Relaxed point defects in Ga5Te3As3 (Pc)

Each is one defect in a periodic cell, named by the atoms that it adds and removes. Nearby atoms may have rearranged, and its site needn't be the most stable one. Unless it was free, the lattice is the bulk crystal's, which may come from another functional.

One Te vacancy (As18Ga30Te17, charge +2), relaxed in r2SCAN:
65
Lattice="-0.0071 8.184 -7.0675 10.044 0 -7.0224 -10.0582 -8.184 -7.1126" pbc="T T T"
Te 0.761 -0.909 -18.985
Ga 0.01 -2.987 -17.696
Te -2.377 1.026 -17.679
Ga -3.475 -1.107 -16.543
As 4.203 3.072 -16.448
Te 0.755 0.918 -15.393
Ga 3.317 1.038 -15.312
Te 0.763 -2.827 -15.125
Ga -0.021 -5.182 -14.267
As -2.517 -5.112 -14.16
Ga 0.007 3.023 -14.152
Te -2.345 -1.023 -14.125
Te 7.698 7.163 -14.097
Ga -3.421 -3.155 -12.968
As -5.863 -3.067 -12.982
As -5.907 1.027 -12.994
Ga -3.483 1.103 -13.02
As 4.161 1.085 -12.964
Ga 6.666 5.037 -12.869
As 4.214 5.127 -12.931
Ga -6.651 -5.088 -11.815
Ga -6.711 -1.036 -11.816
Ga 3.867 -1.006 -11.758
Te 0.791 -5.35 -11.73
Ga 3.447 -5.117 -11.731
Ga 3.403 3.126 -11.74
Te 0.774 2.78 -11.645
As -2.601 -3.082 -10.62
Te -2.353 1.005 -10.619
Te 7.702 1.026 -10.564
As -2.483 5.097 -10.613
Ga 0.04 5.121 -10.632
As 7.562 5.114 -10.564
Ga -0.199 -3.419 -10.377
Ga -3.498 -1.08 -9.463
As -5.917 -1.011 -9.463
As -5.881 -5.112 -9.447
Ga -3.443 -5.062 -9.372
Ga 6.609 -1.108 -9.433
As 4.149 -0.997 -9.351
As 4.211 3.105 -9.402
Ga -3.38 3.151 -9.39
Ga 6.659 3.164 -9.352
As 4.154 7.177 -9.397
Te 0.799 0.93 -8.372
Ga -6.721 -7.13 -8.27
Ga -6.656 -3.067 -8.32
Ga 3.416 -3.096 -8.215
Ga 3.352 1.12 -8.198
Ga 3.412 5.127 -8.229
Te 0.752 -2.744 -8.056
Te 0.769 5.356 -8.106
As -2.501 -5.108 -7.085
Te -2.37 -1.018 -7.073
Ga 0.04 3.039 -7.11
As -2.474 3.101 -7.093
Ga -3.429 1.145 -5.95
As -5.855 -3.099 -5.941
As 4.153 1.028 -5.86
Ga 6.573 1.107 -5.908
Ga -3.37 -3.159 -5.847
Te 0.779 -0.987 -4.899
Ga 3.356 -1.037 -4.676
Te 0.767 2.863 -4.57
Te 0.775 0.893 -1.326

One Te vacancy (As18Ga30Te17, charge -2), relaxed in r2SCAN:
65
Lattice="-0.0071 8.184 -7.0675 10.044 0 -7.0224 -10.0582 -8.184 -7.1126" pbc="T T T"
Te 0.708 -0.969 -18.966
Ga 0.014 -3.041 -17.598
Ga -3.535 -1.053 -16.539
As 4.297 3.095 -16.44
Te 0.819 0.941 -15.63
Ga 3.363 1.1 -15.289
Te 0.733 -2.818 -15.077
Ga 0.049 3.001 -14.308
As -2.553 -5.043 -14.093
Te -2.456 -0.987 -14.118
Te 7.66 7.187 -14.069
Ga -0.053 -4.976 -13.542
Ga -3.542 1.177 -12.989
As -5.932 -3.015 -12.943
As 4.161 1.044 -12.929
As -5.978 1.14 -12.876
Ga 6.645 5.036 -12.858
As 4.186 5.139 -12.929
Ga -3.496 -3.132 -12.827
Te 0.891 -1.303 -11.88
Ga -6.681 -5.056 -11.765
Ga 3.43 -1.063 -11.786
Ga -6.758 -0.972 -11.753
Te 0.779 2.764 -11.75
Ga 3.414 3.102 -11.763
Ga 3.244 -4.951 -11.638
Ga 0.958 -3.967 -11.425
Ga 0.045 5.088 -10.679
Te -2.399 -7.103 -10.605
As -2.41 -3.074 -10.637
Te -2.343 0.998 -10.623
As -2.458 5.101 -10.619
Te 7.68 1.046 -10.549
As 7.524 5.133 -10.535
Ga -3.505 -1.181 -9.549
As -5.903 -5.071 -9.402
Ga -3.448 -4.919 -9.413
Ga 6.59 -1.113 -9.429
As -5.924 -0.993 -9.413
As 4.169 -1.014 -9.391
Ga -3.327 3.14 -9.379
As 4.184 3.113 -9.386
As 4.074 7.25 -9.356
Ga 6.64 3.187 -9.294
Te 0.754 -3.11 -8.7
Te 0.801 0.927 -8.394
Ga 3.386 -3.096 -8.242
Ga -6.669 -3.034 -8.21
Ga 3.366 1.065 -8.21
Ga 3.4 5.152 -8.207
Te -9.374 -7.009 -8.067
Ga -6.795 -7.035 -8.143
Te 0.752 5.348 -8.133
As -2.474 -5.107 -7.117
Te -2.319 -0.989 -7.137
Ga 0.056 3.011 -7.082
As -2.453 3.09 -7.06
Ga -3.454 1.106 -5.964
As -5.721 -3.074 -5.907
Ga -3.299 -3.134 -5.893
Ga 6.541 1.165 -5.891
As 4.12 1.054 -5.837
Te 0.771 -1.068 -5.009
Ga 3.323 -1.024 -4.662
Te 0.75 2.818 -4.532

One As vacancy (As17Ga30Te18, charge -3), relaxed in r2SCAN:
65
Lattice="-0.0071 8.184 -7.0675 10.044 0 -7.0224 -10.0582 -8.184 -7.1126" pbc="T T T"
Te 0.799 -0.957 -19.007
Ga 0.027 -3.019 -17.694
Te -2.345 0.995 -17.75
Ga -3.46 -1.11 -16.565
As 4.272 3.054 -16.453
Te 0.85 0.914 -15.47
Ga 3.419 1.061 -15.277
Te 0.815 -2.837 -15.158
Ga 0.029 -5.164 -14.184
As -2.489 -5.126 -14.187
As -2.418 3.036 -14.188
Ga 0.107 2.994 -14.189
Te -2.34 -1.053 -14.142
As -5.837 -3.075 -12.962
As -5.862 1.025 -12.964
Ga -3.427 1.104 -13.022
Ga -3.375 -3.199 -12.922
As 4.21 1.02 -12.943
Ga 6.646 5.08 -12.935
As 4.197 5.039 -12.849
Ga -6.658 -5.082 -11.755
Ga -6.667 -1.048 -11.777
Te 1.08 -0.959 -11.82
Te 0.831 -5.332 -11.671
Ga 3.5 -5.07 -11.737
Te 0.791 2.797 -11.651
Ga 3.441 3.033 -11.693
Ga 3.75 -1.052 -11.551
Ga -0.058 5.102 -10.683
As -2.415 -3.085 -10.631
Ga 0.14 -3.007 -10.624
Te -2.297 0.978 -10.629
As 7.576 5.139 -10.616
Te 7.517 0.981 -10.539
Ga -3.423 -1.129 -9.48
Ga -3.304 3.199 -9.469
As -5.802 -5.1 -9.424
Ga -3.331 -5.046 -9.416
As -5.856 -1.036 -9.432
Ga 6.678 3.158 -9.422
As 4.169 7.196 -9.381
As 4.214 3.13 -9.329
Ga 4.457 -0.949 -9.174
Te -9.257 -7.255 -8.429
Te 0.876 0.964 -8.347
Ga -6.683 -7.115 -8.242
Ga -6.564 -3.087 -8.232
Ga 3.585 -3.024 -8.213
Ga 3.474 1.049 -8.172
Ga 3.394 5.148 -8.222
Te 0.859 -2.883 -8.093
Te 0.741 5.363 -8.134
Te 7.096 -1.055 -7.504
Te -2.326 -1.021 -7.08
Ga 0.043 3.034 -7.123
As -2.455 3.111 -7.124
Ga 6.559 1.043 -5.985
As -5.728 -3.081 -5.914
Ga -3.409 1.178 -5.941
Ga -3.275 -3.22 -5.819
As 4.133 1.075 -5.787
Te 0.797 -0.953 -4.802
Ga 3.369 -1.064 -4.679
Te 0.753 2.845 -4.568
As -2.512 -2.964 -3.519

One As vacancy (As17Ga30Te18, charge +1), loosely relaxed in r2SCAN:
65
Lattice="-0.0071 8.184 -7.0675 10.044 0 -7.0224 -10.0582 -8.184 -7.1126" pbc="T T T"
Te 0.782 -0.903 -18.966
Ga 0.037 -2.983 -17.677
Te -2.36 0.971 -17.721
Ga -3.481 -1.15 -16.575
As 4.257 3.014 -16.47
Te 0.791 0.918 -15.413
Ga 3.348 1.015 -15.284
Te 0.799 -2.829 -15.131
Ga 0.038 -5.168 -14.179
As -2.485 -5.118 -14.157
Te -2.351 -1.06 -14.17
As -2.409 3.059 -14.202
Ga 0.125 3.076 -14.218
Ga -3.419 1.101 -13.057
As -5.852 -3.078 -12.968
As -5.858 1.008 -12.997
Ga -3.391 -3.174 -12.928
As 4.181 1.025 -12.938
Ga 6.655 5.024 -12.856
As 4.21 5.106 -12.948
Ga -6.673 -5.065 -11.753
Ga 3.458 -5.136 -11.757
Ga 3.567 -1.109 -11.798
Ga -6.684 -1.041 -11.799
Ga 3.362 3.084 -11.791
Te 1.035 -0.856 -11.714
Te 0.802 -5.333 -11.648
Te 0.724 2.927 -11.646
As -2.437 -3.089 -10.638
Ga 0.095 -3.022 -10.644
Te -2.297 0.961 -10.65
As 7.583 5.068 -10.575
Ga -0.079 5.243 -10.589
Te 7.351 0.779 -10.447
Ga 5.755 -1.417 -9.472
Ga -3.439 -1.136 -9.495
As -5.865 -1.032 -9.455
As -5.807 -5.108 -9.431
Ga -3.339 -5.046 -9.422
Ga -3.34 3.073 -9.419
As 4.214 3.19 -9.43
As 4.15 7.197 -9.416
Ga 6.683 3.113 -9.349
Te -9.279 -7.266 -8.407
Ga -6.704 -7.116 -8.261
Ga -6.617 -3.08 -8.298
Ga 3.696 -3.008 -8.341
Te 0.78 0.987 -8.344
Te 0.995 -2.775 -8.157
Ga 3.377 5.19 -8.211
Te 0.728 5.399 -8.064
Ga 3.185 1.577 -7.932
Te 7.436 -1.082 -7.235
Te -2.329 -1.048 -7.089
As -2.497 3.065 -7.07
Ga -0.008 3.091 -7.048
As -5.766 -3.15 -5.949
Ga -3.321 -3.218 -5.877
Ga -3.434 1.094 -5.937
Ga 6.605 1.081 -5.948
As 4.166 1.042 -5.785
Te 0.741 -0.881 -4.809
Ga 3.302 -1.08 -4.689
Te 0.731 2.851 -4.519
As -2.605 -3.081 -3.529

One As vacancy (As17Ga30Te18, charge -1), relaxed in r2SCAN:
65
Lattice="-0.0071 8.184 -7.0675 10.044 0 -7.0224 -10.0582 -8.184 -7.1126" pbc="T T T"
Te 0.804 -0.897 -18.944
Te -2.354 0.984 -17.756
Ga 0.01 -2.991 -17.696
Ga -3.481 -1.121 -16.591
As 4.295 3.016 -16.472
Te 0.84 0.878 -15.397
Ga 3.415 1.029 -15.276
Te 0.817 -2.856 -15.142
Ga -0.002 -5.171 -14.178
As -2.512 -5.123 -14.19
Te -2.358 -1.059 -14.178
As -2.415 3.047 -14.208
Ga 0.107 3.016 -14.193
Ga -3.42 1.101 -13.052
As -5.844 -3.075 -12.976
As -5.861 1.014 -13
Ga -3.379 -3.186 -12.935
As 4.2 1.008 -12.936
As 4.193 5.073 -12.932
Ga 6.641 5.054 -12.923
Ga -6.659 -5.076 -11.771
Ga 3.5 -5.108 -11.756
Ga -6.653 -1.045 -11.797
Te 1.119 -0.885 -11.693
Ga 3.446 3.063 -11.735
Te 0.829 -5.32 -11.646
Ga 3.733 -1.109 -11.597
Te 0.811 2.868 -11.63
Te -2.3 0.956 -10.655
Ga -0.103 5.147 -10.66
As -2.433 -3.092 -10.637
Ga 0.101 -3.008 -10.625
As 7.563 5.112 -10.615
Te 7.277 0.822 -10.453
Ga -3.424 -1.135 -9.489
Ga -3.281 3.162 -9.48
As -5.808 -5.097 -9.44
Ga -3.334 -5.06 -9.426
As -5.855 -1.044 -9.445
Ga 6.646 3.145 -9.411
As 4.186 3.187 -9.363
As 4.151 7.199 -9.409
Ga 4.758 -0.813 -9.183
Te -9.28 -7.287 -8.38
Ga -6.686 -7.112 -8.275
Ga 3.675 -3.02 -8.33
Te 0.906 0.912 -8.273
Ga -6.57 -3.087 -8.247
Ga 3.519 1.088 -8.212
Ga 3.366 5.178 -8.22
Te 0.959 -2.847 -8.108
Te 0.714 5.366 -8.098
Te 7.166 -1.064 -7.432
Te -2.343 -1.042 -7.08
Ga 0.029 3.031 -7.114
As -2.471 3.08 -7.113
Ga 6.564 1.056 -5.971
As -5.714 -3.12 -5.923
Ga -3.423 1.14 -5.939
Ga -3.258 -3.233 -5.808
As 4.14 1.085 -5.808
Ga 3.375 -1.046 -4.709
Te 0.795 -0.893 -4.724
Te 0.744 2.865 -4.537
As -2.551 -2.967 -3.499

One As vacancy (As17Ga30Te18, charge -2, atomic moments summing to 0.6 μB), loosely relaxed in r2SCAN:
65
Lattice="-0.0071 8.184 -7.0675 10.044 0 -7.0224 -10.0582 -8.184 -7.1126" pbc="T T T"
Te 0.802 -0.909 -18.967
Te -2.346 0.999 -17.783
Ga 0.011 -2.996 -17.701
Ga -3.466 -1.097 -16.594
As 4.266 3.032 -16.445
Te 0.851 0.861 -15.415
Ga 3.432 1.032 -15.266
Te 0.813 -2.85 -15.142
Ga 0.014 -5.174 -14.183
As -2.498 -5.118 -14.209
Te -2.34 -1.046 -14.175
As -2.424 3.03 -14.201
Ga 0.087 2.967 -14.183
As -5.833 -3.071 -12.976
As -5.865 1.022 -12.978
Ga -3.432 1.097 -13.043
Ga 6.629 5.083 -12.959
Ga -3.371 -3.186 -12.945
As 4.223 1.007 -12.927
As 4.18 5.032 -12.865
Ga -6.656 -5.069 -11.767
Ga -6.654 -1.046 -11.79
Ga 3.505 -5.083 -11.736
Te 1.139 -0.901 -11.684
Ga 3.447 3.026 -11.696
Te 0.832 -5.326 -11.649
Te 0.791 2.819 -11.621
Ga 3.816 -1.075 -11.518
Ga -0.076 5.13 -10.68
As -2.421 -3.079 -10.647
Ga 0.121 -3.007 -10.62
Te -2.303 0.983 -10.65
As 7.564 5.154 -10.64
Te 7.555 0.998 -10.547
Ga -3.419 -1.124 -9.489
Ga -3.308 3.196 -9.48
As -5.8 -5.101 -9.435
Ga -3.328 -5.046 -9.434
As -5.85 -1.047 -9.44
Ga 6.678 3.164 -9.445
As 4.166 7.192 -9.398
As 4.214 3.126 -9.342
Ga 4.519 -0.976 -9.105
Te -9.26 -7.284 -8.398
Ga -6.673 -7.118 -8.259
Te 0.864 0.911 -8.274
Ga -6.564 -3.092 -8.238
Ga 3.571 -3.057 -8.221
Ga 3.48 1.04 -8.192
Ga 3.399 5.146 -8.233
Te 0.866 -2.893 -8.07
Te 0.743 5.375 -8.115
Te 7.048 -1.05 -7.56
Te -2.336 -1.017 -7.087
Ga 0.027 3.048 -7.122
As -2.465 3.113 -7.137
Ga 6.537 1.057 -6.012
As -5.728 -3.093 -5.915
Ga -3.399 1.184 -5.934
Ga -3.274 -3.223 -5.833
As 4.117 1.079 -5.8
Te 0.797 -0.893 -4.755
Ga 3.375 -1.061 -4.693
Te 0.758 2.862 -4.551
As -2.529 -2.961 -3.527

One Ga vacancy (As18Ga29Te18, charge -3), relaxed in r2SCAN:
65
Lattice="-0.0071 8.184 -7.0675 10.044 0 -7.0224 -10.0582 -8.184 -7.1126" pbc="T T T"
Te 0.785 -0.943 -18.959
Ga 0.016 -3.032 -17.697
Te -2.388 1.006 -17.675
Ga -3.487 -1.134 -16.542
As 4.475 3.089 -16.467
Te 0.784 0.933 -15.413
Ga 3.37 1.193 -15.352
Te 0.77 -2.84 -15.161
Ga 0.027 -5.158 -14.156
Ga -0.01 3.02 -14.174
As -2.5 -5.11 -14.143
Te -2.385 -1.026 -14.143
As -2.521 3.085 -14.107
Te 7.636 7.124 -14.116
As -5.846 -3.071 -12.979
As -5.899 1.047 -12.953
As 4.166 1.029 -12.965
As 4.23 5.099 -12.966
Ga -3.392 -3.16 -12.902
Ga -3.457 1.11 -12.915
Ga 6.699 4.903 -12.913
Te 0.787 -0.915 -11.874
Ga -6.624 -5.097 -11.801
Ga -6.682 -1.029 -11.77
Ga 3.371 -1.038 -11.76
Ga 3.41 3.086 -11.799
Te 0.768 -5.316 -11.638
Ga 3.448 -5.08 -11.625
Te 0.757 2.894 -11.646
Ga -0.115 5.214 -10.674
As -2.505 -3.094 -10.593
Ga 0.015 -3.006 -10.615
Te 7.665 1.015 -10.559
As 7.555 5.1 -10.574
Te -2.466 1.109 -10.55
As -2.556 4.906 -10.522
Ga -3.455 -1.045 -9.552
Ga 6.608 -1.214 -9.534
As -5.84 -5.099 -9.428
As -5.895 -0.997 -9.423
As 4.169 -1.044 -9.4
As 4.211 3.072 -9.413
As 4.145 7.159 -9.395
Ga -3.382 -5.036 -9.35
Ga 6.666 3.149 -9.347
Te -9.255 -7.247 -8.399
Te 0.796 0.965 -8.367
Ga 3.426 -3.186 -8.305
Ga -6.685 -7.126 -8.228
Ga -6.61 -3.052 -8.243
Ga 3.36 1.031 -8.237
Ga 3.395 5.087 -8.237
Te 0.762 -2.838 -8.086
Te 0.762 5.295 -8.142
As -2.57 3.081 -7.305
Te -2.404 -0.996 -7.109
Ga -0.114 3.012 -7.089
Ga -3.431 1.219 -5.994
As -5.813 -3.087 -5.889
As 4.161 1.02 -5.871
Ga 6.585 1.082 -5.922
Ga -3.335 -3.102 -5.759
Te 0.823 -0.916 -4.829
Ga 3.381 -1.079 -4.7
Te 0.8 2.857 -4.592

One interstitial Te atom (As18Ga30Te19, charge -2), loosely relaxed in r2SCAN:
67
Lattice="-0.0071 8.184 -7.0675 10.044 0 -7.0224 -10.0582 -8.184 -7.1126" pbc="T T T"
Te 0.78 -0.954 -19.012
Ga 0.081 -3.015 -17.691
Te -2.352 0.982 -17.704
Ga -3.478 -1.112 -16.564
As 2.816 3.53 -16.247
Te 0.584 0.765 -15.36
Ga 4.414 5.114 -15.356
Ga 3.165 1.158 -15.3
Te 0.807 -2.894 -15.172
Ga -0.048 -5.216 -14.279
Ga -0.094 2.97 -14.252
As -2.536 -5.13 -14.229
Te -2.375 -1.1 -14.191
As -2.562 3.012 -14.122
Te 7.72 7.178 -14.144
Ga -3.427 -3.201 -12.963
As -5.858 -3.069 -12.995
As -5.932 1.019 -12.984
Ga -3.474 1.001 -12.994
As 4.107 1.048 -12.986
As 4.327 5.15 -12.887
Ga 6.767 5.039 -12.774
Te 0.831 -1.005 -11.906
Te 0.67 -5.391 -11.802
Ga -6.586 -5.096 -11.811
Ga 3.403 -1.068 -11.754
Ga -6.695 -1.047 -11.772
Ga 3.425 3.121 -11.826
Ga 3.362 -5.067 -11.653
Te 0.784 2.88 -11.723
Te -2.049 0.652 -10.786
As -2.55 -3.205 -10.662
Ga -0.06 -3.105 -10.689
Te 7.739 1.188 -10.724
Ga 0.12 5.218 -10.729
As 7.636 5.143 -10.509
Te -4.658 2.034 -9.95
Ga -3.476 -1.207 -9.574
Ga 6.689 -0.908 -9.572
As 4.198 3.118 -9.452
As -5.842 -5.18 -9.44
Ga -3.401 -5.111 -9.377
As -5.935 -1.049 -9.403
As 4.268 -0.9 -9.434
Ga 6.639 3.192 -9.41
As 4.162 7.168 -9.425
Ga -3.517 4.098 -8.937
Te 0.848 0.934 -8.401
Ga -6.591 -3.14 -8.277
Ga 3.437 5.122 -8.252
Ga -6.717 -7.188 -8.25
Te 0.626 -2.915 -8.178
Ga 3.408 1.099 -8.249
Te 0.807 5.359 -8.167
Te -2.373 -1.038 -7.14
Ga 0.128 3.033 -7.133
As -2.35 3.146 -7.031
Ga -3.51 1.149 -6.116
Ga -3.376 -3.173 -5.86
As -5.81 -3.104 -5.891
As 4.203 1.042 -5.893
Ga 6.616 1.095 -5.942
Te 0.876 -0.915 -4.967
Ga 3.423 -1.024 -4.722
Te 0.85 2.866 -4.61
As -2.346 -2.89 -3.631
Te 0.777 0.902 -1.413

One interstitial As atom (As19Ga30Te18, charge +1), relaxed in r2SCAN:
67
Lattice="-0.0071 8.184 -7.0675 10.044 0 -7.0224 -10.0582 -8.184 -7.1126" pbc="T T T"
Te 0.707 -0.956 -18.985
Ga -0.037 -3.03 -17.691
Te -2.441 1.003 -17.707
Ga -3.518 -1.132 -16.551
As 4.169 3.005 -16.509
Te 0.697 0.844 -15.526
Ga 3.259 1.016 -15.314
Te 0.711 -2.816 -15.169
Ga -0.073 2.93 -14.304
As -2.569 -5.097 -14.147
Ga -0.052 -5.095 -14.142
Te -2.404 -1.042 -14.148
Te 7.616 7.146 -14.115
As -5.914 -3.075 -12.981
As -5.952 1.006 -12.987
Ga -3.529 1.094 -13.037
Ga 6.407 1.074 -12.993
As 4.152 5.081 -12.974
Ga -3.467 -3.152 -12.915
As 3.993 1.033 -12.941
Ga 6.601 5.015 -12.881
Te 0.709 -0.924 -11.933
Ga -6.707 -5.089 -11.813
Ga 3.347 -5.113 -11.789
Ga -6.762 -1.053 -11.798
Ga 3.276 -1.067 -11.783
Te 0.701 2.881 -11.768
Ga 3.338 3.092 -11.774
Te 0.701 -5.355 -11.647
Ga -0.04 -3.032 -10.713
As -2.546 -3.096 -10.612
Te -2.402 0.993 -10.629
Te 7.573 1.023 -10.593
As 7.505 5.084 -10.577
Ga -0.114 5.011 -10.519
As -5.906 -5.117 -9.462
Ga -3.505 -1.129 -9.47
Ga 6.516 -1.12 -9.455
As -5.941 -1.037 -9.46
Ga -3.459 -5.048 -9.408
As 4.099 -1.065 -9.435
Ga -3.444 3.109 -9.398
As 4.135 3.087 -9.41
As 4.117 7.15 -9.382
Ga 6.588 3.159 -9.339
Te 0.822 1.242 -8.788
Te -9.325 -7.226 -8.261
Ga -6.746 -7.127 -8.262
Ga 3.428 -3.155 -8.293
Ga -6.689 -3.087 -8.289
Ga 3.389 1.014 -8.253
Te 0.808 -3.004 -8.22
Ga 3.325 5.1 -8.214
Te 0.673 5.345 -8.021
As -2.556 -5.116 -7.108
As -2.953 -1.026 -7.058
As -2.593 3.039 -7.074
Ga -0.087 3.008 -7.041
Te -0.453 -0.226 -6.59
Ga -3.436 -3.152 -5.887
As -5.897 -3.094 -5.928
As 4.075 1.015 -5.879
Ga 6.513 1.103 -5.93
Ga 3.422 -1.09 -4.692
Te 0.72 2.809 -4.533
Te 0.878 -0.855 -4.077
As -2.581 -3.106 -3.561

One interstitial As atom (As19Ga30Te18, charge +3), loosely relaxed in r2SCAN:
67
Lattice="-0.0071 8.184 -7.0675 10.044 0 -7.0224 -10.0582 -8.184 -7.1126" pbc="T T T"
Te 0.797 -0.845 -18.95
Ga -0.07 -2.972 -17.883
Te -2.343 0.993 -17.701
Ga -3.482 -1.108 -16.563
As 4.236 3.127 -16.482
Te 0.773 0.997 -15.524
Te 0.826 -3.194 -15.278
Ga 3.485 1.083 -15.343
Te -2.352 -1.036 -14.155
As -2.559 -5.136 -14.132
Te 7.721 7.165 -14.087
Ga -0.117 -5.429 -14.017
As 1.607 -1.001 -14.029
Ga -0.063 3.063 -14.048
As -5.841 -3.08 -12.997
As -5.904 1.016 -12.989
Ga -3.482 1.091 -13.023
Ga -3.401 -3.153 -12.932
As 4.162 1.055 -12.94
Ga 6.656 5.039 -12.901
As 4.211 5.134 -12.929
Ga -6.626 -5.09 -11.821
Ga 3.476 -5.101 -11.771
Ga -6.68 -1.062 -11.831
Ga 3.441 3.124 -11.756
Ga 3.518 -1.006 -11.662
Te 0.821 -5.297 -11.562
Te 0.792 -0.719 -11.553
Te 0.794 2.895 -11.593
As -2.527 -3.084 -10.626
Ga -0.062 -3.054 -10.586
Te -2.385 1.032 -10.615
Te 7.708 1.022 -10.58
As -2.477 5.117 -10.61
As 7.524 5.102 -10.584
Ga 0.02 5.233 -10.625
As -5.785 -5.169 -9.479
Ga -3.466 -1.103 -9.483
As -5.895 -1.041 -9.479
Ga -3.347 -5.069 -9.408
Ga 6.631 -1.103 -9.421
As 4.221 3.076 -9.402
Ga 6.672 3.131 -9.358
Ga -3.359 3.18 -9.384
As 4.156 7.157 -9.402
As 4.212 -1.002 -9.321
Ga -6.677 -7.151 -8.267
Ga -6.491 -3.151 -8.312
Te 0.814 0.858 -8.33
Ga 3.435 -3.066 -8.202
Ga 3.382 1.079 -8.199
Ga 3.429 5.102 -8.245
Te 0.77 -2.868 -8.08
Te 0.789 5.351 -8.106
Ga 0.023 3.027 -7.175
As -2.532 -5.108 -7.073
Te -2.351 -1.024 -7.09
As -2.48 3.086 -7.092
Ga -3.439 1.117 -5.964
As -5.837 -3.063 -5.908
Ga 6.546 1.075 -5.899
Ga -3.372 -3.129 -5.836
As 4.138 1.019 -5.85
Te 0.782 -0.896 -4.857
Ga 3.347 -1.038 -4.674
Te 0.777 2.872 -4.629
Te 0.799 0.944 -1.407

One interstitial As atom (As19Ga30Te18, charge -1), loosely relaxed in r2SCAN:
67
Lattice="-0.0071 8.184 -7.0675 10.044 0 -7.0224 -10.0582 -8.184 -7.1126" pbc="T T T"
Te 0.741 -0.933 -18.976
Ga -0.022 -3.037 -17.749
Te -2.378 0.993 -17.647
Ga -3.497 -1.105 -16.483
As 4.062 3.235 -16.413
Te 0.77 0.939 -15.44
Ga 3.341 1.095 -15.312
Te 0.701 -2.851 -15.224
Ga -0.035 -5.161 -14.196
As -2.537 -5.053 -14.15
Ga 0.003 3.033 -14.198
Te -2.43 -0.931 -14.056
Te 7.7 7.207 -14.094
As -6.083 1.067 -13.085
As -5.879 -3.019 -12.972
Ga -3.654 1.237 -13.026
Ga -3.432 -3.116 -12.895
As 4.125 1.07 -12.942
Ga 6.651 5.072 -12.894
As 4.196 5.162 -12.948
Te 0.972 -1.174 -12.091
Ga 3.36 -5.062 -11.751
Ga -6.655 -5.044 -11.804
Ga -6.73 -0.987 -11.772
Ga 3.415 3.143 -11.775
Te 0.728 -5.391 -11.675
Ga 3.503 -1.033 -11.703
Te 0.784 2.884 -11.667
Te -1.351 0.258 -10.799
Ga -0.037 -3.093 -10.652
Ga 0.026 5.199 -10.66
As -2.557 -3.175 -10.598
Te 7.645 1.097 -10.61
As -3.771 1.323 -10.597
As 7.53 5.138 -10.579
Ga -3.371 -1.064 -9.564
As -5.911 -5.091 -9.432
Ga -3.448 -5.09 -9.38
As -5.869 -1.012 -9.428
Ga 6.605 -1.042 -9.438
As 4.207 3.153 -9.408
Ga -3.482 3.356 -9.384
As 4.123 7.208 -9.402
As 4.186 -0.941 -9.339
Ga 6.644 3.208 -9.35
Ga -6.862 -7.108 -8.326
Ga -6.682 -3.034 -8.278
Te 0.904 0.96 -8.348
Ga 3.283 -2.956 -8.197
Ga 3.436 1.154 -8.171
Ga 3.404 5.165 -8.224
Te 0.637 -2.764 -8.11
Te 0.755 5.386 -8.128
Ga 0.02 3.053 -7.174
As -2.499 -5.087 -7.083
Te -2.403 -0.96 -7.08
As -2.499 3.131 -7.128
Ga -3.514 1.18 -6.002
As -5.821 -3.067 -5.916
Ga -3.381 -3.126 -5.883
Ga 6.596 1.155 -5.877
As 4.184 1.07 -5.826
Te 0.796 -0.907 -4.872
Ga 3.364 -1.014 -4.68
Te 0.753 2.856 -4.652
As -2.477 -2.985 -3.576
Te 0.644 0.96 -1.423

One interstitial As atom (As19Ga30Te18, charge -3), loosely relaxed in r2SCAN:
67
Lattice="-0.0071 8.184 -7.0675 10.044 0 -7.0224 -10.0582 -8.184 -7.1126" pbc="T T T"
Te 0.828 -0.959 -18.955
Ga 3.258 2.693 -18.735
Ga 0.027 -3.019 -17.685
Te -2.426 1.009 -17.657
Ga -3.524 -1.135 -16.557
As 4.253 2.942 -16.46
Te 0.779 0.985 -15.451
Te 0.785 -2.836 -15.159
Ga 3.355 1.095 -15.079
As -2.499 -5.1 -14.166
Te -2.384 -1.019 -14.173
Ga -0.022 3.078 -14.197
Ga 0.021 -5.149 -14.147
Te 7.705 7.171 -14.092
Ga -3.508 1.175 -13.059
As -5.916 0.797 -12.967
As 4.243 5.313 -12.998
Ga -3.396 -3.162 -12.936
As -5.848 -3.088 -12.937
Ga 6.669 5.016 -12.901
Ga 6.29 1.182 -12.807
As 3.852 1.404 -12.701
Ga 3.59 -1.164 -11.905
Te 0.924 -0.95 -11.934
Ga -6.628 -5.101 -11.804
Ga 3.332 3.48 -11.738
Te 0.604 -5.431 -11.593
Ga -6.649 -1.156 -11.615
Te 0.724 2.998 -11.646
As -2.472 -3.079 -10.673
Ga 0.06 -2.999 -10.693
Te -2.32 1.009 -10.725
As -2.552 5.089 -10.555
As 7.572 5.109 -10.59
Ga -0.082 5.24 -10.631
Te 7.672 1.042 -10.543
As -5.853 -5.118 -9.44
Ga -3.402 -4.978 -9.404
Ga -3.341 -1.11 -9.428
Ga 6.54 -1.098 -9.431
As 4.148 -1.038 -9.45
Ga -3.36 3.064 -9.39
As 4.215 3.178 -9.417
Ga 6.661 3.184 -9.356
As 4.111 7.165 -9.413
As -5.82 -1.037 -9.25
Te 0.861 0.899 -8.45
Te -9.264 -7.232 -8.414
Ga 3.495 -3.151 -8.325
Ga 3.403 1.089 -8.309
Ga -6.695 -7.143 -8.239
Te 0.891 -2.847 -8.161
Ga 3.397 5.125 -8.178
Ga -6.589 -3.155 -8.118
Te 0.735 5.283 -8.094
Te -1.687 -0.979 -7.493
As -2.537 -5.008 -7.09
Ga -0.029 2.921 -7.135
As -2.553 2.978 -7.044
As -4.424 -1.042 -6.376
As 4.162 1.088 -5.911
Ga 6.582 1.12 -5.912
As -6.039 -3.573 -5.76
Ga -3.58 -3.187 -5.734
Te 0.774 -0.873 -4.82
Ga 3.355 -0.936 -4.726
Te 0.783 2.852 -4.604
